Relaxed surfaces of CsH5Ca2S6Sr4Ba2 (I4/mmm)

Miller indices refer to the conventional cell with roughly a = 4.4 Å, c = 50.0 Å. A slab's termination, or an adsorbate's site, needn't be the most stable one. Unless it was free, the lattice is the bulk crystal's, which may come from another functional.

A (001) slab (2 Ba, 2 Ca, 1 Cs, 5 H, 6 S and 4 Sr atoms), relaxed in r2SCAN with the first 10 atoms held:
20
Lattice="4.4122 0 0 0 4.4122 0 0 0 39.0786" pbc="T T F"
Ba 2.206 2.206 13.023
S 0 0 13.288
Sr 0 0 16.249
S 2.206 2.206 16.209
S 0 0 19.227
Sr 2.206 2.206 19.212
Sr 0 0 22.218
S 2.206 2.206 22.203
S 0 0 25.221
Sr 2.206 2.206 25.181
H 0 0 8.214
Cs 2.206 2.206 8.165
Ca 0 0 10.535
H 2.206 0 10.58
H 0 2.206 10.58
S 2.206 2.206 28.131
Ba 0 0 28.442
H 2.206 0 30.778
H 0 2.206 30.778
Ca 2.206 2.206 30.809

A (110) slab (8 Ba, 8 Ca, 4 Cs, 20 H, 24 S and 16 Sr atoms), relaxed in r2SCAN:
80
Lattice="6.2398 0 0 -3.1199 25.0501 0 0 0 28.8596" pbc="T T F"
H 2.172 2.659 8.652
H -0.948 22.391 8.652
Cs 3.204 0 9.346
H 0.061 0 9.428
Ca 0.202 2.439 9.631
S -0.086 5.135 9.639
S 3.034 19.915 9.639
Ca 3.321 22.611 9.631
Ba 3.057 5.025 9.677
Ba -0.063 20.025 9.677
S 3.05 8.106 9.894
S -0.064 11.042 9.925
S 3.056 14.008 9.925
S -0.07 16.944 9.894
Sr -0.063 8.096 9.988
Sr 3.058 11.05 9.99
Sr -0.062 14 9.99
Sr 3.057 16.954 9.988
H 4.639 2.338 11.053
H 1.519 22.712 11.053
H 1.293 2.446 11.518
H -1.827 22.604 11.518
H 3.086 0 12.758
Cs 6.206 0 12.799
Ca 3.12 2.32 12.775
S 3.092 5.057 12.803
S -0.028 19.993 12.803
Ca 0 22.73 12.775
Ba -0.029 4.716 12.852
S -0.048 7.974 12.921
Sr 3.071 8.015 12.911
Sr -0.054 11.01 12.923
S 3.066 11.026 12.934
S -0.054 14.024 12.934
Sr 3.066 14.04 12.923
Sr -0.049 17.035 12.911
S 3.072 17.076 12.921
Ba 3.091 20.334 12.852
H 4.799 2.428 14.306
H 1.679 22.622 14.306
H 1.679 2.428 14.553
H -1.44 22.622 14.553
Sr -0.049 8.015 15.948
S 3.072 7.974 15.938
S -0.054 11.026 15.925
Sr 3.066 11.01 15.936
Sr -0.054 14.04 15.936
S 3.066 14.024 15.925
Sr 3.071 17.035 15.948
S -0.048 17.076 15.938
Ba 3.091 4.716 16.008
Ba -0.029 20.334 16.008
Cs 3.086 0 16.06
H 6.206 0 16.101
Ca 0 2.32 16.085
S -0.028 5.057 16.056
S 3.092 19.993 16.056
Ca 3.12 22.73 16.085
H 4.413 2.446 17.342
H 1.293 22.604 17.342
H 1.519 2.338 17.807
H -1.601 22.712 17.807
Sr 3.057 8.096 18.872
Sr -0.062 11.05 18.87
S 3.056 11.042 18.935
S -0.064 14.008 18.935
Sr 3.058 14 18.87
Sr -0.063 16.954 18.872
S -0.07 8.106 18.966
S 3.05 16.944 18.966
Ca 3.321 2.439 19.229
Ba -0.063 5.025 19.183
S 3.034 5.135 19.22
S -0.086 19.915 19.22
Ba 3.057 20.025 19.183
Ca 0.202 22.611 19.229
H 3.181 0 19.432
Cs 0.084 0 19.514
H 5.292 2.659 20.208
H 2.172 22.391 20.208

A (112) slab (8 Ba, 8 Ca, 4 Cs, 20 H, 24 S and 16 Sr atoms), relaxed in r2SCAN with the first 31 atoms held:
80
Lattice="6.2398 0 0 0 25.2436 0 0 0 29.4164" pbc="T T F"
Cs 0 24.858 12.536
H 3.12 24.858 12.536
Ca 3.12 1.948 12.826
Ba 0 4.411 13.133
S 3.12 4.674 13.166
S 0 7.572 13.527
Sr 3.12 7.611 13.532
H 1.56 22.271 13.786
H 4.68 22.271 13.786
Sr 0 10.552 13.898
S 3.12 10.567 13.9
S 0 13.52 14.268
Sr 3.12 13.535 14.27
H 1.56 1.816 14.382
H 4.68 1.816 14.382
Sr 0 16.475 14.636
S 3.12 16.515 14.641
S 0 19.413 15.002
Ba 3.12 19.676 15.034
Ca 0 22.139 15.341
H 0 24.472 15.632
Cs 3.12 24.472 15.632
Ca 0 1.562 15.922
Ba 3.12 4.025 16.229
S 0 4.288 16.262
Sr 0 7.226 16.628
S 3.12 7.186 16.623
H 1.56 21.885 16.882
H 4.68 21.885 16.882
S 0 10.181 16.996
Sr 3.12 10.166 16.994
H 2.159 2.802 8.563
H 6.236 0.113 8.908
Ca 0.025 23.205 9.181
Cs 3.143 0.243 9.362
Ca 0.206 2.545 9.577
S 6.171 5.147 9.942
Ba 3.076 5.034 10.038
S 3.09 8.031 10.532
H 4.716 22.923 10.509
H 1.63 23.02 10.456
Sr 6.216 8.06 10.643
S 6.225 10.957 10.904
H 4.673 2.133 11.01
Sr 3.107 10.967 11.003
S 3.11 13.9 11.249
H 1.468 2.083 11.289
Sr 6.231 13.879 11.37
S 6.23 16.837 11.607
S 3.102 19.815 11.636
Sr 3.111 16.792 11.737
Ba 6.225 19.813 12.046
Ca 3.124 22.465 12.165
H 4.411 1.654 17.136
S 3.119 13.131 17.233
Sr 6.239 13.179 17.32
H 1.632 1.587 17.507
S 6.239 16.134 17.611
Sr 3.119 16.14 17.686
S 3.119 19.024 17.998
Ba 6.239 19.485 18.41
Ca 3.115 21.788 18.514
Ca 3.362 1.236 18.988
H 3.091 24.167 18.999
Ba 0.003 3.756 19.357
S 3.102 3.929 19.47
Sr 3.116 6.894 19.557
S 6.23 6.878 19.591
S 3.115 9.82 19.948
Sr 6.236 9.833 19.913
H 5.362 1.262 20.005
H 1.621 21.131 19.968
H 4.624 21.148 19.962
Sr 3.117 12.805 20.202
S 6.236 12.741 20.266
Cs 6.228 23.552 20.36
S 3.117 15.7 20.599
Sr 6.237 15.708 20.566
Ba 3.116 18.88 21.107
S 6.235 18.44 21.345
